Relaxed structures: Zr2CdP2

In Zr2CdP2 at 10 GPa, every Zr atom was replaced by V or Hf. Each began in the structure of Zr2CdP2, and the atoms and the lattice relaxed at 10 GPa within its symmetry.

V2CdP2 (P4mm), at 10 GPa, relaxed in PBEsol (VASP):
{"group": "P4mm", "cell": {"a": 3.583, "c": 6.269}, "sites": [["Cd", "1b", 0.5, 0.5, 0.2522], ["P", "1a", 0, 0, 0.127], ["P", "1b", 0.5, 0.5, 0.6344], ["V", "2c", 0, 0.5, 0.8742]]}
